Relaxed surfaces of SrCaN (F-43m)

Miller indices refer to the conventional cell with roughly a = 10.3 Å. A slab's termination, or an adsorbate's site, needn't be the most stable one. Unless it was free, the lattice is the bulk crystal's, which may come from another functional.

A (100) slab (8 Ca, 8 N and 8 Sr atoms), relaxed in r2SCAN+rVV10:
24
Lattice="7.5803 0 0 0 7.5803 0 0 0 23.6927" pbc="T T F"
Sr 1.59 0 7.602
Sr 5.99 0 7.602
N 0 1.902 8.07
Ca 1.554 3.79 8.054
Ca 6.027 3.79 8.054
N 0 5.678 8.07
Ca 0 2.174 10.376
Ca 0 5.406 10.376
N 1.836 3.79 10.496
N 5.744 3.79 10.496
Sr 3.79 2.089 10.595
Sr 3.79 5.491 10.595
Sr 2.089 3.79 13.097
Sr 5.491 3.79 13.097
N 3.79 1.836 13.197
N 3.79 5.744 13.197
Ca 2.174 0 13.316
Ca 5.406 0 13.316
N 1.902 0 15.623
N 5.678 0 15.623
Ca 3.79 1.554 15.639
Ca 3.79 6.027 15.639
Sr 0 1.59 16.09
Sr 0 5.99 16.09

A (100) slab (8 Ca, 8 N and 8 Sr atoms), relaxed in r2SCAN+rVV10:
24
Lattice="7.5803 0 0 0 7.5803 0 0 0 23.8424" pbc="T T F"
Ca 0 2.281 7.803
Ca 0 5.299 7.803
Sr 3.79 2.117 7.972
Sr 3.79 5.463 7.972
N 1.775 3.79 8.088
N 5.805 3.79 8.088
Sr 2.1 3.79 10.532
Sr 5.481 3.79 10.532
N 3.79 1.807 10.617
N 3.79 5.773 10.617
Ca 2.2 0 10.765
Ca 5.38 0 10.765
Ca 3.79 1.59 13.078
Ca 3.79 5.99 13.078
N 1.983 0 13.226
N 5.597 0 13.226
Sr 0 1.691 13.31
Sr 0 5.89 13.31
N 0 2.015 15.754
N 0 5.565 15.754
Sr 1.673 0 15.871
Sr 5.907 0 15.871
Ca 1.509 3.79 16.04
Ca 6.071 3.79 16.04

A (311) slab (16 Ca, 16 N and 16 Sr atoms), relaxed in r2SCAN+rVV10 with the first 17 atoms held:
48
Lattice="7.5803 0 0 -3.7901 12.5705 0 0 0 28.329" pbc="T T F"
N 0 10.327 11.928
Ca 0 5.542 12.359
Sr 3.79 5.498 12.701
Ca -1.611 11.913 12.845
Ca 1.611 11.913 12.845
N 3.79 1.059 13.485
Sr 2.074 2.911 14.164
Sr 5.507 2.911 14.164
Ca 0 9.485 14.218
Sr 3.79 9.25 14.469
N -1.826 10.877 15.042
N 1.826 10.877 15.042
N 3.79 4.613 15.161
Ca 0 12.399 15.592
Sr 3.79 12.355 15.933
Ca 2.18 6.199 16.077
Ca 5.401 6.199 16.077
Sr -0.445 2.304 7.344
Ca 3.787 8.325 7.94
Sr -0.008 8.051 8.048
N 1.994 9.548 8.765
N -2.002 9.559 8.758
N -0.077 3.687 9.014
Ca 3.781 11.067 9.126
Sr 0.012 11.162 9.313
Ca 1.593 5.061 9.622
Ca 5.919 5.118 9.681
N -0.008 6.806 10.294
Ca -0.02 2.614 11.004
Sr -1.706 8.613 11.028
Sr 1.704 8.587 11.027
Sr 3.791 2.391 11.17
N 1.867 4.004 11.841
N 5.702 4.018 11.877
N 3.729 7.893 16.789
Ca 3.857 3.757 17.431
Sr -2.075 9.66 17.405
Sr 2.08 9.803 17.491
Sr -0.072 3.466 17.813
N 5.616 5.266 18.16
N 3.914 11.429 18.205
N 1.977 5.052 18.462
Ca 3.794 6.583 18.837
Ca 1.898 0.129 19.069
Sr -0.062 6.416 19.248
Ca 6.464 0.402 19.417
N 0.615 1.866 19.542
Sr 2.027 3.475 20.492

A (210) slab (20 Ca, 20 N and 20 Sr atoms), relaxed in r2SCAN+rVV10:
60
Lattice="10.7202 0 0 -5.3601 11.9855 0 0 0 26.5258" pbc="T T F"
Sr 5.092 7.616 7.068
Sr 6.188 2.009 7.901
Ca 1.739 2.277 7.984
Ca -1.571 7.961 8.211
N 6.913 8.044 8.248
N 3.924 2.23 8.44
Sr 1.139 10.396 8.963
Sr -1.208 4.252 9.16
Ca 3.671 4.302 9.16
N 1.314 4.132 9.314
Ca -3.696 10.025 9.27
N -1.222 9.984 9.368
Sr 4.106 0.46 10.098
N 6.724 0.634 10.143
N -1.371 6.575 10.234
Ca 6.88 6.862 10.192
Sr 1.178 6.432 10.338
Ca 9.125 0.712 10.426
Ca -1.539 8.801 11.304
N 9.231 2.91 11.422
Ca 6.82 2.714 11.48
Sr 1.134 3.111 11.52
N -4.001 8.974 11.496
Sr 4.137 9.007 11.604
Sr -1.257 5.292 12.45
Ca 1.495 11.633 12.478
N 3.892 11.423 12.558
Sr -4.199 11.218 12.7
N 1.325 5.461 12.826
Ca 3.729 5.516 13.038
Ca 9.089 1.675 13.488
N 6.685 1.73 13.7
Sr 6.521 7.959 13.826
Ca 1.495 7.544 14.048
N 3.892 7.754 13.968
Sr 4.103 1.899 14.076
Sr 4.137 10.17 14.922
Sr 6.494 4.08 15.006
Ca 1.46 4.478 15.045
N -4.001 10.203 15.03
N 3.871 4.281 15.104
Ca -1.539 10.376 15.222
Ca 3.765 6.48 16.1
Sr 6.538 0.759 16.188
Ca 1.52 0.329 16.334
N 3.989 0.616 16.292
N 1.363 6.558 16.383
Sr -1.254 6.731 16.428
N 6.674 3.059 17.211
N -1.222 9.192 17.158
Ca -3.696 9.151 17.255
Sr 4.152 2.94 17.366
Ca 9.031 2.889 17.366
Sr 1.139 8.781 17.563
N -1.436 4.961 18.085
N -3.807 11.132 18.278
Ca -1.571 11.216 18.314
Ca 7.099 4.914 18.542
Sr 0.828 5.182 18.625
Sr 5.092 11.561 19.457
